Relaxed structures: Fm-3m Pd(110) on Fm-3m HfB12(110)

11 cells of Pd(110) on 3 of HfB12(110), with [3-3-2] along [1-1-2]; the film is strained by −1.3% and −1.3% in the plane and +1.8% along its normal. The learned potential PET-MAD placed the film on the substrate, for up to three pairs of terminations. DFT then relaxed up to 6 Å on each side of the interface, with the rest of the substrate held and the rest of the film rigid, and the same atoms of each slab alone.

The slab of Fm-3m HfB12(110) alone (144 B and 12 Hf atoms), relaxed in r2SCAN+rVV10:
156
Lattice="5.2068 7.3636 0 -10.4137 7.3636 0 0 0 22.4" pbc="T T F"
B -3.465 3.676 6.694
B -1.723 3.676 6.695
B 1.742 3.676 6.694
Hf -10.405 7.362 6.726
Hf -5.198 7.362 6.726
Hf 0.009 7.362 6.726
B -6.93 11.04 6.695
B -3.465 11.04 6.694
B -1.723 11.04 6.695
B -0.825 2.289 6.966
B 0.835 2.297 6.969
B -6.033 5.064 6.981
B -4.369 5.055 6.989
B -0.826 5.064 6.981
B 0.838 5.055 6.989
B -6.032 9.653 6.966
B -4.372 9.661 6.969
B -0.825 9.653 6.966
B 0.835 9.661 6.969
B -6.033 12.428 6.981
B -4.369 12.419 6.989
B -7.818 7.365 7.074
B -2.611 7.365 7.074
B 2.596 7.365 7.074
B -0.007 3.675 7.842
B -5.214 11.039 7.842
B -0.007 11.039 7.842
B -8.696 6.181 7.941
B -6.914 6.196 7.934
B -3.489 6.181 7.941
B -1.707 6.196 7.934
B 1.718 6.181 7.941
B 3.5 6.196 7.934
B -8.696 8.546 7.936
B -6.915 8.532 7.931
B -3.489 8.546 7.936
B -1.708 8.532 7.931
B 1.718 8.546 7.936
B 3.499 8.532 7.931
B -9.569 7.366 8.967
B -6.044 7.365 8.968
B -4.362 7.366 8.967
B -0.837 7.365 8.968
B 0.845 7.366 8.967
B 4.37 7.365 8.968
Hf -2.601 3.687 9.089
Hf 2.606 3.687 9.089
Hf -2.601 11.051 9.089
B -5.207 3.682 9.592
B 0 3.682 9.592
B -5.207 11.045 9.592
B -1.732 1.29 9.722
B -6.938 6.078 9.725
B -3.471 6.077 9.728
B -1.731 6.078 9.725
B 1.735 6.077 9.728
B 3.475 6.078 9.725
B -8.679 8.653 9.726
B -6.938 8.654 9.722
B -3.473 8.653 9.726
B -1.732 8.654 9.722
B 1.734 8.653 9.726
B -3.471 13.441 9.728
B -0.88 2.459 10.548
B 0.882 2.461 10.547
B -6.088 4.905 10.546
B -4.325 4.905 10.546
B -0.881 4.905 10.546
B 0.882 4.905 10.546
B -6.087 9.823 10.548
B -4.325 9.825 10.547
B -0.88 9.823 10.548
B 0.882 9.825 10.547
B -6.088 12.268 10.546
B -4.325 12.268 10.546
B -7.808 7.366 10.601
B -2.601 7.366 10.601
B 2.606 7.366 10.601
Hf -5.255 7.49 11.25
Hf 0.111 7.297 11.258
Hf 5.193 7.367 11.304
B -3.398 3.68 11.529
B -1.707 3.695 11.544
B 1.763 3.684 11.514
B -1.738 11.014 11.538
B -6.967 11.066 11.497
B -3.437 11.079 11.484
B -0.89 2.323 12.301
B 0.856 2.375 12.301
B 0.895 4.978 12.334
B -0.846 5.091 12.282
B 2.605 7.317 12.299
B -0.779 9.612 12.264
B 0.956 9.714 12.327
B -6.088 9.777 12.325
B -4.321 9.852 12.347
B -6.12 12.378 12.33
B -4.373 12.369 12.318
B -2.898 7.347 12.413
B -7.69 7.358 12.363
B -6.026 4.83 12.466
B -4.264 4.791 12.597
B -0.093 3.681 13.05
B -1.583 8.321 13.042
B -1.625 6.384 13.146
B 1.721 8.464 13.143
B -8.696 6.157 13.204
B 1.691 6.18 13.226
B 3.537 8.481 13.218
B -8.721 8.57 13.158
B -5.305 11.088 13.156
B -6.932 6.01 13.281
B 3.526 6.202 13.257
B -7.002 8.719 13.282
B -3.315 8.794 13.257
B 0.017 10.782 13.381
B -3.324 5.994 13.532
B -6.011 7.396 13.784
B -4.287 7.477 13.787
Hf -2.405 3.578 13.869
Hf 2.573 3.753 13.887
Hf -2.904 11.145 13.928
B 4.465 7.363 14.294
B -9.44 7.398 14.365
B -0.881 7.448 14.466
B 0.867 7.376 14.477
B -0.199 3.612 14.689
B -1.769 8.996 14.738
B -5.438 11.009 14.822
B 1.754 8.834 14.897
B -8.519 8.872 14.927
B 1.722 5.897 15.033
B -1.965 6.056 14.951
B -3.56 8.681 15.049
B -0.832 10.512 14.976
B -3.39 13.272 15.046
B -6.67 6.414 15.105
B -6.715 8.335 15.12
B 0.832 10.227 15.058
B 3.508 6.22 15.189
B 3.513 8.528 15.165
B -3.702 6.67 15.259
B -6.249 4.803 15.542
B -0.8 4.928 15.476
B -2.286 7.624 15.549
B -0.518 2.226 15.632
B -8.105 7.392 15.555
B 2.244 7.385 15.581
B 1.002 2.832 15.704
B 0.835 4.572 15.706
B -5.643 9.468 15.679
B -5.809 12.454 15.68
B -4.242 10.17 15.839
B -4.261 11.909 15.815
B -4.826 4.167 15.878
B -5.041 5.788 15.857
